Crystal record: Mg13Mn (C2/m)

The starting structure is a guess, made by putting other elements into another crystal's structure, and relaxing or resizing it with learned potentials.

How was it computed?
VASP relaxed the cell in r2SCAN, with PBE PAW potentials (Mg, Mn_pv), a 500 eV cutoff, Gaussian smearing of 0.1 eV. That geometry also served for the hybrid HSE06 (VASP).

Computing times, on virtual CPUs of a shared Intel Xeon server
Method | k-points | One run
r2SCAN (VASP) | 4×4×5 | not given
rMS-RPBEl (VASP) | 4×4×5 | not given
HSE06 (VASP) | 4×4×6 | not given
PBEsol+DMFT (w2dynamics) | 6×6×6 | 20 min on 8 CPUs
One run is the wall time to compute the 14-atom cell from scratch, at fixed geometry with those k-points, plus any analysis of its bands, orbitals and charges, which differs between methods. HSE06 (VASP) takes its exact exchange from every second k-point along each axis. DMFT's k-points and times are for primitive cells, which can have fewer atoms, and one run covers its bands and all the iterations of its loop.

r2SCAN tends to overstate a metal's moments. The formation energy's elemental references include antiferromagnetic fcc Mn. HSE06 tends to make a metal's bands too wide and its moments too large, so a GGA is often nearer to measurement. The density of states is a broadened average over interpolated bands, and can be 20% or more from the value at the Fermi level itself. Bulk Mg13Mn was computed with parallel spins. At its relaxed geometry under PBEsol, one antiparallel start ends about 55 meV per magnetic atom lower, so the moment, gap and stability given are not the ground state's. That test may not hold for r2SCAN, which finds much larger moments.

Where are the atoms?
data_Mg13Mn
_symmetry_space_group_name_H-M 'C2/m'
_symmetry_Int_Tables_number 12
_cell_length_a 12.608
_cell_length_b 8.707
_cell_length_c 5.735
_cell_angle_alpha 90
_cell_angle_beta 101.06
_cell_angle_gamma 90
loop_
_atom_site_label
_atom_site_fract_x
_atom_site_fract_y
_atom_site_fract_z
Mg1 0 0 0
Mg2 0.2153 0 0.3618
Mg3 0.39 0 0.0922
Mg4 0.0801 0.2986 0.3196
Mg5 0.3257 0.3272 0.1908
Mn1 0 0 0.5

What does the calculation predict?
Property | r2SCAN | HSE06
Formation energy (eV/atom) | 0.034 | n/a
Spin moment per atom (μB) | 0.25 | 0.28
Volume per atom (Å³) | 22.07 | n/a
Density of states within 0.4 eV of E_F (states/eV per atom) | 0.41 | 0.33

It has no band gap in r2SCAN, and the states at the Fermi level are mainly Mn d and Mg p. It has none in HSE06 either. Dynamical mean-field theory (PBEsol+DMFT in w2dynamics; U = 6 eV and J = 0.76 eV on Mn d) describes the paramagnet at 600 K. Such results depend on U and J. The paramagnet is a metal whose carriers scatter strongly off the large moments of Mn, so no mass enhancement is given. It has unscreened d moments of up to 3.0 μB.

What is known of its stability?
At 0 K, PBEsol in the program VASP finds no imaginary vibration at the zone centre. In r2SCAN it is unstable against its elements.